Relaxed structures: Fm-3m Co2MnSn(100) on F-43m AlAs(100)

2 cells of Co2MnSn(100) on 2 of AlAs(100), with [010] along [001]; the film is strained by −4.5% and −4.5% in the plane and +5.0% along its normal. The learned potential PET-MAD placed the film on the substrate, for up to three pairs of terminations. DFT then relaxed up to 6 Å on each side of the interface, with the rest of the substrate held and the rest of the film rigid, and the same atoms of each slab alone.

The interface (14 Al, 14 As, 16 Co, 8 Mn and 8 Sn atoms), relaxed in r2SCAN+rVV10:
60
Lattice="4.0073 4.0073 0 -4.0073 4.0073 0 0 0 43.2" pbc="T T F"
As -2.002 3.728 6.942
As 2.004 4.293 6.944
Al 2.007 2.007 7.12
Al -4.006 4.005 8.413
Al 0 4.005 8.414
As 0.015 2 9.863
As -0.015 6.009 9.863
Al -2.004 2.004 11.276
Al 2.004 2.004 11.276
As -2.004 4.007 12.693
As 2.004 4.007 12.693
Al 0 0 14.11
Al 0 4.007 14.11
As 0 2.004 15.526
As 0 6.011 15.526
Al -2.004 2.004 16.943
Al 2.004 2.004 16.943
As -2.004 4.007 18.36
As 2.004 4.007 18.36
Al 0 0.077 19.773
Al 0 3.929 19.773
As 0.002 6.01 21.002
As 0.001 2.002 21.33
Al -1.761 6.01 22.578
Al 1.763 6.009 22.58
Al 0.002 2.002 24.028
As -2.001 4.006 23.994
As 2.007 4.006 23.995
Co -1.982 6.009 25.186
Co 1.987 6.01 25.186
Co 0.003 0.011 25.259
Co 0.003 3.993 25.259
Sn 0.003 2.002 26.911
Mn -2.001 4.005 26.901
Mn 2.007 4.005 26.9
Sn 0.003 6.009 26.862
Co 0.003 4.013 28.442
Co -1.992 6.009 28.445
Co 1.998 6.009 28.445
Co 0.003 8.005 28.442
Mn 0.003 2.002 30.033
Sn -2 4.005 30.029
Sn 2.007 4.005 30.029
Mn 0.003 6.009 30.034
Co -2 2.002 31.599
Co -4.004 4.005 31.599
Co 0.003 4.005 31.599
Co -2 6.009 31.599
Sn 0.003 2.002 33.157
Mn -2 4.005 33.157
Mn 2.007 4.005 33.157
Sn 0.004 6.009 33.157
Co -2 2.002 34.715
Co -4.004 4.005 34.715
Co 0.003 4.005 34.715
Co -2 6.009 34.715
Mn 0.003 2.002 36.272
Sn -2 4.005 36.272
Sn 2.007 4.005 36.272
Mn 0.004 6.009 36.272

The strained slab of Fm-3m Co2MnSn(100) alone (16 Co, 8 Mn and 8 Sn atoms), relaxed in r2SCAN+rVV10:
32
Lattice="4.0073 4.0073 0 -4.0073 4.0073 0 0 0 24" pbc="T T F"
Co -1.997 2.001 6.374
Co -4 4.004 6.374
Co 0.008 4.004 6.374
Co -1.997 6.009 6.374
Sn 0.006 2.001 8.062
Mn -1.997 4.004 8.104
Mn 2.01 4.004 8.104
Sn 0.006 6.008 8.062
Co -1.997 2.001 9.639
Co -4.001 4.004 9.639
Co 0.006 4.004 9.639
Co -1.997 6.008 9.639
Mn 0.006 2.001 11.216
Sn -1.997 4.004 11.214
Sn 2.01 4.004 11.214
Mn 0.006 6.008 11.216
Co -1.997 2.001 12.779
Co -4.001 4.004 12.779
Co 0.006 4.004 12.779
Co -1.997 6.008 12.779
Sn 0.006 2.001 14.336
Mn -1.997 4.004 14.336
Mn 2.01 4.004 14.336
Sn 0.006 6.008 14.336
Co -1.997 2.001 15.894
Co -4.001 4.004 15.894
Co 0.006 4.004 15.894
Co -1.997 6.008 15.894
Mn 0.006 2.001 17.452
Sn -1.997 4.004 17.452
Sn 2.01 4.004 17.452
Mn 0.006 6.008 17.452

The interface (14 Al, 14 As, 16 Co, 8 Mn and 8 Sn atoms), relaxed in r2SCAN+rVV10:
60
Lattice="4.0073 4.0073 0 -4.0073 4.0073 0 0 0 44.8" pbc="T T F"
As -2.001 3.984 6.611
Al -3.483 4.006 8.404
Al -0.526 4.009 8.408
As 0.004 2.005 9.72
As 0 6.012 9.723
Al 2.005 5.987 11.149
Al 2.004 2.027 11.151
As -2.004 4.007 12.561
As 2.004 4.007 12.561
Al 0 0 13.978
Al 0 4.007 13.978
As 0 2.004 15.394
As 0 6.011 15.394
Al -2.004 2.004 16.811
Al 2.004 2.004 16.811
As -2.004 4.007 18.228
As 2.004 4.007 18.228
Al 0 0 19.645
Al 0 4.007 19.645
As -0.049 2.004 21.04
As 0.027 6.011 21.076
Al 1.966 2.003 22.396
Al -1.985 2.003 22.562
As 2.045 3.908 23.898
As -1.962 4.105 23.899
Al 0.101 4.359 25.385
Al 0.101 7.661 25.385
As -1.418 2.003 26.219
Co 0.702 2.003 27.117
Co 2.363 3.86 27.149
Co 0.44 6.01 27.07
Co -1.644 4.152 27.15
Mn -1.571 2.003 28.811
Sn -3.596 3.991 28.791
Sn 0.411 4.022 28.79
Mn -1.548 6.01 28.849
Co 0.438 2.003 30.346
Co -1.572 4.003 30.36
Co 2.434 4.01 30.36
Co 0.439 6.01 30.372
Sn -1.564 2.003 31.942
Mn -3.571 4.008 31.939
Mn 0.436 4.005 31.939
Sn -1.571 6.01 31.939
Co 0.435 2.003 33.505
Co -1.568 4.006 33.505
Co 2.439 4.006 33.505
Co 0.435 6.01 33.505
Mn -1.568 2.003 35.062
Sn -3.572 4.006 35.062
Sn 0.435 4.006 35.062
Mn -1.568 6.01 35.062
Co 0.435 2.003 36.62
Co -1.568 4.006 36.62
Co 2.439 4.006 36.62
Co 0.435 6.01 36.62
Sn -1.568 2.003 38.178
Mn -3.572 4.006 38.178
Mn 0.435 4.006 38.178
Sn -1.568 6.01 38.178

The interface (14 Al, 14 As, 16 Co, 8 Mn and 8 Sn atoms), relaxed in r2SCAN+rVV10:
60
Lattice="4.0073 4.0073 0 -4.0073 4.0073 0 0 0 44.8" pbc="T T F"
As -2.002 3.728 7.148
As 2.004 4.293 7.151
Al 2.007 2.007 7.327
Al -4.006 4.005 8.62
Al 0 4.005 8.62
As 0.015 2 10.07
As -0.015 6.009 10.07
Al -2.004 2.004 11.483
Al 2.004 2.004 11.483
As -2.004 4.007 12.9
As 2.004 4.007 12.9
Al 0 0 14.316
Al 0 4.007 14.316
As 0 2.004 15.733
As 0 6.011 15.733
Al -2.004 2.004 17.15
Al 2.004 2.004 17.15
As -2.004 4.007 18.567
As 2.004 4.007 18.567
Al 0 -0.001 19.988
Al 0 4.006 19.968
As -0.001 2.019 21.391
As -0.001 5.993 21.391
Al 2.003 2.002 22.822
Al 2.003 6.01 22.822
As -2.293 4.006 24.234
As 2.291 4.006 24.235
Al -0.002 4.005 24.914
Sn -0.002 1.956 26.807
Sn -0.002 6.054 26.808
Mn -2.019 4.005 26.867
Mn 2.015 4.006 26.868
Co -0.004 4.005 28.394
Co -2.006 6.007 28.403
Co 2.001 6.011 28.403
Co -0.001 8.013 28.417
Mn -0.003 2.003 29.991
Sn -2.004 4.005 29.997
Sn 1.999 4.005 29.991
Mn -0.003 6.008 29.991
Co 2.001 2.003 31.552
Co -0.001 4.005 31.553
Co 4.003 4.005 31.551
Co 2.001 6.007 31.552
Sn -0.003 2.001 33.115
Mn -2.006 4.005 33.115
Mn 2.001 4.005 33.115
Sn -0.003 6.009 33.115
Co 2.001 2.001 34.673
Co -0.003 4.005 34.673
Co 4.005 4.005 34.673
Co 2.001 6.009 34.673
Mn -0.003 2.001 36.231
Sn -2.006 4.005 36.231
Sn 2.001 4.005 36.231
Mn -0.003 6.009 36.231
Co 2.001 2.001 37.788
Co -0.003 4.005 37.788
Co 4.005 4.005 37.788
Co 2.001 6.009 37.788

The strained slab of Fm-3m Co2MnSn(100) alone (16 Co, 8 Mn and 8 Sn atoms), relaxed in r2SCAN+rVV10:
32
Lattice="4.0073 4.0073 0 -4.0073 4.0073 0 0 0 24" pbc="T T F"
Sn -0.004 1.998 6.413
Sn -0.004 6.005 6.413
Mn -2.008 4.002 6.62
Mn 2 4.002 6.62
Co -0.005 4.002 8.085
Co 4.002 4.002 8.085
Co -2.007 6.006 8.085
Co 2 6.006 8.085
Mn -0.004 1.998 9.643
Mn -0.004 6.006 9.643
Sn -2.008 4.002 9.674
Sn 1.999 4.002 9.674
Co 1.999 1.999 11.223
Co -0.004 4.002 11.223
Co 4.003 4.002 11.223
Co 1.999 6.006 11.223
Sn -0.004 1.999 12.779
Mn -2.008 4.003 12.779
Mn 2 4.003 12.779
Sn -0.004 6.006 12.779
Co 2 1.999 14.336
Co -0.004 4.003 14.336
Co 4.003 4.003 14.336
Co 2 6.006 14.336
Mn -0.004 1.999 15.894
Sn -2.008 4.003 15.894
Sn 2 4.003 15.894
Mn -0.004 6.006 15.894
Co 2 1.999 17.452
Co -0.004 4.003 17.452
Co 4.003 4.003 17.452
Co 2 6.006 17.452
